Relaxed point defects in LiAl5S2As4 (Pmc21)

Each is one defect in a periodic cell, named by the atoms that it adds and removes. Nearby atoms may have rearranged, and its site needn't be the most stable one. Unless it was free, the lattice is the bulk crystal's, which may come from another functional.

Ge in place of one As atom (Al40As31GeLi8S16, charge +1, atomic moments summing to 1.1 μB), relaxed in r2SCAN+rVV10:
96
Lattice="-7.8374 0 6.5019 7.8374 0 6.5019 0 20.5302 0" pbc="T T T"
As -0.006 5.565 2.148
As -0.009 12.65 2.149
As -1.964 16.131 2.145
As 1.96 16.129 2.146
S -1.968 2.228 2.215
S 1.96 2.229 2.213
As -1.933 9.117 2.155
Ge 1.961 9.163 2.176
S -0.001 19.353 2.466
Al -1.968 4.36 2.943
Al 1.96 4.362 2.939
Al 1.96 11.477 2.946
Al 0.009 7.851 2.96
Al -1.947 11.435 2.956
Al -0.004 14.954 2.956
Li -0.002 1.149 3.214
Al -1.961 18.338 3.188
Al 1.96 18.337 3.187
As -5.877 4.402 5.402
As -1.956 4.4 5.403
As 1.96 4.4 5.403
As 5.877 4.4 5.403
As -3.913 7.91 5.409
As 0.004 7.91 5.411
As 3.917 7.909 5.411
As -5.877 11.433 5.402
As -1.958 11.425 5.406
As 1.961 11.428 5.409
As 5.879 11.425 5.406
As -3.917 14.93 5.398
As 0 14.929 5.403
As 3.921 14.929 5.403
S -5.877 18.281 5.46
S -1.959 18.284 5.46
S 1.96 18.28 5.46
S 5.88 18.284 5.46
S -3.917 1.173 5.721
S 0.002 1.172 5.719
S 3.918 1.172 5.719
Al -3.917 5.593 6.202
Al 0.004 5.595 6.206
Al 3.917 5.595 6.206
Al -5.877 9.127 6.183
Al -1.958 9.122 6.204
Al 1.961 9.123 6.207
Al 5.879 9.122 6.204
Al -3.915 12.63 6.206
Al 0.001 12.626 6.205
Al 3.92 12.626 6.204
Al -5.877 16.142 6.185
Al -1.959 16.146 6.185
Al 1.96 16.142 6.186
Al 5.88 16.145 6.185
Al -5.877 2.187 6.442
Al -1.956 2.185 6.444
Al 1.96 2.188 6.442
Al 5.876 2.186 6.443
Li -3.919 19.367 6.463
Li 0.002 19.367 6.461
Li 3.918 19.367 6.461
As -3.911 5.565 8.649
As -1.953 16.13 8.646
As 1.961 16.118 8.648
S -1.948 2.228 8.717
S 1.96 2.248 8.715
As -0.002 5.605 8.659
As 3.923 5.605 8.66
As -1.984 9.116 8.656
As 1.96 9.115 8.657
As 0 12.613 8.657
As 3.921 12.613 8.656
As -3.908 12.65 8.651
S -3.916 19.354 8.968
S 0.004 19.354 8.968
S 3.916 19.354 8.968
Al -1.949 4.36 9.444
Al 1.96 4.384 9.44
Al -3.925 7.851 9.462
Al -0.007 7.911 9.453
Al 3.928 7.911 9.453
Al -1.97 11.435 9.458
Al 1.961 11.429 9.45
Al 0 14.934 9.454
Al 3.921 14.934 9.454
Al -3.914 14.954 9.458
Li -3.916 1.15 9.716
Li 0.01 1.148 9.72
Li 3.91 1.148 9.72
Al -1.956 18.337 9.69
Al 1.96 18.33 9.69
As -0.004 7.91 11.911
As 0 14.93 11.9
S 0 1.174 12.224
Al 0 5.593 12.704
Al -0.001 12.63 12.708
Li 0.002 19.367 12.965

Ge in place of one As atom (Al80As63GeLi16S32, charge -1), relaxed in r2SCAN+rVV10:
192
Lattice="-7.8374 0 13.0037 7.8374 0 13.0037 0 20.5302 0" pbc="T T T"
As -0.015 5.611 2.155
As 0.008 12.638 2.152
S 0 19.363 2.478
Al 0.04 7.946 2.949
Al -0.005 14.925 2.953
Li -0.001 1.172 3.209
As -1.958 4.408 5.395
As 1.96 4.415 5.395
As -0.011 7.906 5.403
As -1.952 11.407 5.389
As 1.959 11.423 5.41
As -0.001 14.915 5.404
S -1.961 18.277 5.465
S 1.959 18.276 5.465
S 0.001 1.174 5.726
Al -0.001 5.615 6.209
Al -1.954 9.099 6.21
Al 1.96 9.1 6.187
Al 0.004 12.599 6.215
Al -1.958 16.128 6.188
Al 1.96 16.127 6.187
Al -1.959 2.21 6.439
Al 1.96 2.216 6.437
Li 0 19.369 6.463
As -3.918 5.615 8.641
As -1.957 9.127 8.646
As 1.96 9.121 8.637
As -3.913 12.618 8.638
S -1.961 2.258 8.714
S 1.96 2.26 8.713
As -0.001 5.616 8.657
As 3.92 5.617 8.657
As -0.002 12.616 8.656
As 3.923 12.615 8.655
As -1.959 16.122 8.651
As 1.96 16.117 8.651
S -3.919 19.358 8.979
S 0.001 19.356 8.98
S 3.918 19.357 8.98
Al -1.961 4.405 9.442
Al 1.96 4.406 9.442
Al -3.912 7.926 9.454
Al 0.002 7.933 9.458
Al 3.917 7.933 9.459
Al -1.962 11.426 9.47
Al 1.96 11.422 9.46
Al -3.918 14.916 9.457
Al -0.001 14.917 9.46
Al 3.921 14.916 9.46
Li -3.92 1.168 9.714
Li 0.001 1.167 9.709
Li 3.919 1.167 9.71
Al -1.96 18.324 9.692
Al 1.96 18.321 9.692
As -5.878 4.416 11.902
As -1.962 4.409 11.903
As 1.959 4.411 11.902
As 5.882 4.41 11.903
As -3.925 7.913 11.876
As -0.004 7.917 11.897
As 3.924 7.917 11.898
As -5.877 11.405 11.873
As -1.967 11.405 11.907
As 1.96 11.408 11.901
As 5.887 11.405 11.907
As -3.919 14.909 11.903
As -0.001 14.911 11.907
As 3.921 14.911 11.907
S -5.877 18.273 11.965
S -1.959 18.274 11.966
S 1.96 18.271 11.967
S 5.878 18.274 11.965
S -3.919 1.173 12.228
S 0.002 1.172 12.224
S 3.917 1.172 12.224
Al -3.919 5.624 12.715
Al -0.002 5.614 12.706
Al 3.922 5.614 12.706
Al -1.975 9.091 12.72
Al 1.96 9.097 12.711
Al 5.894 9.091 12.72
Al -3.934 12.593 12.721
Al -0.005 12.594 12.713
Al 3.925 12.594 12.713
Al -5.878 16.125 12.69
Al -1.962 16.127 12.69
Al 1.96 16.124 12.691
Al 5.882 16.127 12.69
Al -5.878 9.103 12.752
Al -5.878 2.213 12.942
Al -1.958 2.206 12.94
Al 1.959 2.208 12.938
Al 5.878 2.206 12.94
Li -3.919 19.368 12.965
Li 0.001 19.367 12.964
Li 3.918 19.368 12.964
As 1.96 9.118 15.148
S -1.947 2.242 15.213
S 5.867 2.241 15.213
S -5.878 2.259 15.215
S 1.959 2.257 15.212
As -3.903 5.611 15.158
As -0.001 5.617 15.152
As 3.921 5.616 15.152
Ge -5.878 9.133 15.151
As -1.955 9.108 15.155
As 5.873 9.108 15.155
As -3.925 12.637 15.156
As -0.004 12.613 15.151
As 3.924 12.613 15.151
As -5.877 16.126 15.153
As -1.956 16.133 15.151
As 1.96 16.119 15.153
As 5.875 16.133 15.151
S -3.918 19.364 15.482
S 0.004 19.362 15.48
S 3.915 19.362 15.481
Al -5.878 4.416 15.928
Al -1.962 4.392 15.934
Al 1.959 4.406 15.933
Al 5.882 4.391 15.933
Al -1.977 11.418 15.948
Al 5.897 11.418 15.948
Al -3.958 7.946 15.952
Al -0.001 7.935 15.955
Al 3.92 7.934 15.955
Al -5.877 11.395 15.958
Al 1.96 11.424 15.956
Al -3.912 14.925 15.956
Al -0.003 14.916 15.954
Al 3.922 14.917 15.954
Li -3.918 1.173 16.212
Li 0.009 1.165 16.219
Li 3.911 1.165 16.218
Al -5.878 18.327 16.193
Al -1.957 18.332 16.193
Al 1.959 18.324 16.192
Al 5.876 18.332 16.193
As -1.96 4.408 18.399
As 1.96 4.41 18.395
As -3.906 7.906 18.407
As 0.002 7.916 18.396
As 3.918 7.916 18.396
As -1.964 11.406 18.393
As 1.96 11.408 18.396
As -3.916 14.914 18.407
As -0.001 14.911 18.402
As 3.921 14.911 18.402
S -1.957 18.277 18.469
S 1.959 18.27 18.467
S -3.919 1.174 18.729
S 0.001 1.172 18.733
S 3.918 1.172 18.733
Al -3.917 5.616 19.213
Al -0.001 5.612 19.201
Al 3.921 5.612 19.201
Al -1.963 9.099 19.214
Al 1.96 9.099 19.215
Al -3.922 12.598 19.218
Al -0.006 12.594 19.204
Al 3.926 12.594 19.204
Al -1.96 16.128 19.192
Al 1.96 16.122 19.19
Al -1.96 2.21 19.442
Al 1.96 2.21 19.442
Li -3.918 19.369 19.466
Li 0.003 19.366 19.467
Li 3.917 19.366 19.467
As 0 5.614 21.645
As -0.004 12.619 21.642
S -1.958 2.258 21.717
S 1.96 2.261 21.716
As -1.96 9.126 21.65
As 1.96 9.121 21.65
As -1.959 16.122 21.655
As 1.96 16.12 21.653
S 0.001 19.358 21.983
Al -1.957 4.405 22.446
Al 1.959 4.408 22.445
Al -0.005 7.926 22.457
Al -1.955 11.426 22.474
Al 1.96 11.435 22.454
Al 0.001 14.917 22.461
Li 0.002 1.168 22.716
Al -1.958 18.324 22.696
Al 1.96 18.323 22.696
As 0.007 7.914 24.879
As 0.001 14.909 24.907
S 0.001 1.173 25.231
Al 0.001 5.625 25.719
Al 0.016 12.592 25.724
Li 0.001 19.368 25.968

Ge in place of one As atom (Al80As63GeLi16S32, atomic moments summing to 0.5 μB), loosely relaxed in r2SCAN+rVV10:
192
Lattice="-7.8374 0 13.0037 7.8374 0 13.0037 0 20.5302 0" pbc="T T T"
As -0.02 5.592 2.158
As -0.014 12.645 2.16
S -0.003 19.36 2.477
Al -0.018 7.918 2.913
Al -0.012 14.939 2.955
Li -0.003 1.164 3.212
As -1.963 4.408 5.396
As 1.959 4.407 5.392
As -0.002 7.916 5.386
As -1.961 11.41 5.405
As 1.957 11.415 5.395
As -0.001 14.92 5.403
S -1.961 18.275 5.466
S 1.958 18.275 5.466
S -0.002 1.174 5.726
Al 0 5.611 6.192
Al -1.962 9.098 6.202
Al 1.959 9.104 6.19
Al 0.001 12.607 6.206
Al -1.96 16.131 6.192
Al 1.959 16.132 6.195
Al -1.961 2.204 6.439
Al 1.958 2.205 6.437
Li -0.001 19.368 6.463
As -0.001 5.614 8.643
As 3.917 5.614 8.645
As 1.957 9.121 8.642
As -0.001 12.618 8.65
As 3.917 12.617 8.649
S -1.961 2.254 8.713
S 1.959 2.257 8.712
As -3.92 5.612 8.659
As -1.96 9.117 8.653
As -3.922 12.614 8.659
As -1.961 16.12 8.653
As 1.958 16.121 8.656
S -3.919 19.353 8.977
S -0.001 19.352 8.978
S 3.918 19.353 8.978
Al -1.956 4.397 9.439
Al 1.958 4.4 9.437
Al -3.922 7.923 9.465
Al 0.004 7.921 9.454
Al 3.911 7.922 9.455
Al -1.958 11.426 9.466
Al 1.958 11.425 9.46
Al -3.92 14.923 9.46
Al -0.001 14.922 9.461
Al 3.917 14.921 9.461
Li -3.919 1.16 9.712
Li 0 1.161 9.709
Li 3.916 1.161 9.71
Al -1.961 18.324 9.696
Al 1.959 18.325 9.697
As -5.879 4.407 11.905
As -1.954 4.406 11.899
As 1.958 4.41 11.9
As 5.869 4.405 11.899
As -3.908 7.909 11.92
As 0.005 7.909 11.893
As 3.906 7.909 11.893
As -5.88 11.412 11.93
As -1.961 11.407 11.908
As 1.958 11.402 11.902
As 5.876 11.408 11.908
As -3.922 14.917 11.906
As -0.003 14.909 11.909
As 3.919 14.91 11.909
S -5.879 18.273 11.968
S -1.961 18.271 11.969
S 1.959 18.268 11.971
S 5.877 18.271 11.969
S -3.918 1.173 12.227
S 0.001 1.172 12.224
S 3.916 1.171 12.224
Al -3.914 5.594 12.719
Al 0.001 5.608 12.712
Al 3.915 5.608 12.711
Al -5.886 9.089 12.715
Al -1.943 9.102 12.725
Al 1.956 9.099 12.722
Al 5.855 9.102 12.723
Al -3.912 12.613 12.729
Al 0.001 12.599 12.718
Al 3.914 12.6 12.719
Al -5.879 16.132 12.701
Al -1.961 16.128 12.698
Al 1.958 16.124 12.696
Al 5.877 16.129 12.698
Al -5.879 2.2 12.944
Al -1.957 2.2 12.942
Al 1.958 2.202 12.94
Al 5.874 2.199 12.942
Li -3.919 19.367 12.966
Li -0.001 19.366 12.963
Li 3.917 19.366 12.964
S -5.879 2.25 15.217
S -1.948 2.234 15.215
S 5.866 2.234 15.215
S 1.958 2.255 15.214
As -3.901 5.594 15.163
As -0.001 5.612 15.16
As 3.918 5.612 15.159
Ge -5.878 9.132 15.227
As -1.931 9.117 15.159
As 1.959 9.12 15.159
As 5.848 9.118 15.156
As -3.906 12.645 15.165
As -0.002 12.613 15.158
As 3.919 12.614 15.159
As -5.879 16.128 15.163
As -1.951 16.138 15.158
As 1.958 16.116 15.158
As 5.869 16.138 15.158
S -3.917 19.359 15.482
S 0.007 19.358 15.477
S 3.91 19.358 15.478
Al -5.878 4.399 15.931
Al -1.953 4.377 15.936
Al 1.959 4.398 15.94
Al 5.869 4.378 15.937
Al -3.904 7.919 15.922
Al -5.879 11.448 15.934
Al 0.01 7.925 15.961
Al 3.907 7.924 15.96
Al -1.965 11.422 15.962
Al 1.959 11.424 15.965
Al 5.882 11.423 15.962
Al -3.908 14.939 15.959
Al -0.003 14.918 15.96
Al 3.92 14.92 15.96
Li -3.917 1.164 16.215
Li 0.01 1.157 16.22
Li 3.908 1.158 16.219
Al -5.879 18.334 16.195
Al -1.953 18.337 16.196
Al 1.958 18.323 16.195
Al 5.871 18.338 16.195
As -1.958 4.408 18.399
As 1.958 4.411 18.405
As -3.917 7.914 18.392
As 0.001 7.911 18.401
As 3.912 7.911 18.401
As -1.959 11.409 18.409
As 1.957 11.406 18.406
As -3.92 14.919 18.406
As -0.003 14.912 18.409
As 3.92 14.911 18.409
S -1.959 18.275 18.47
S 1.958 18.269 18.47
S -3.919 1.174 18.729
S -0.001 1.173 18.733
S 3.917 1.173 18.732
Al -3.92 5.611 19.198
Al -0.003 5.609 19.212
Al 3.918 5.609 19.212
Al -1.961 9.099 19.208
Al 1.956 9.1 19.216
Al -3.923 12.606 19.208
Al 0.001 12.601 19.217
Al 3.915 12.601 19.217
Al -1.962 16.131 19.196
Al 1.958 16.125 19.194
Al -1.96 2.205 19.443
Al 1.958 2.204 19.444
Li -3.919 19.368 19.466
Li 0.001 19.366 19.467
Li 3.916 19.365 19.466
S -1.961 2.254 21.717
S 1.959 2.253 21.718
As -0.001 5.611 21.662
As -1.963 9.118 21.658
As 1.957 9.12 21.661
As -0.001 12.615 21.663
As -1.961 16.12 21.657
As 1.958 16.12 21.655
S -0.001 19.353 21.981
Al -1.965 4.396 22.443
Al 1.958 4.394 22.449
Al -0.003 7.922 22.466
Al -1.964 11.427 22.47
Al 1.957 11.423 22.478
Al -0.001 14.924 22.464
Li -0.002 1.161 22.715
Al -1.96 18.324 22.699
Al 1.959 18.325 22.698
As -0.019 7.907 24.919
As 0.001 14.917 24.909
S -0.002 1.173 25.23
Al -0.009 5.593 25.721
Al -0.01 12.613 25.732
Li -0.001 19.367 25.969
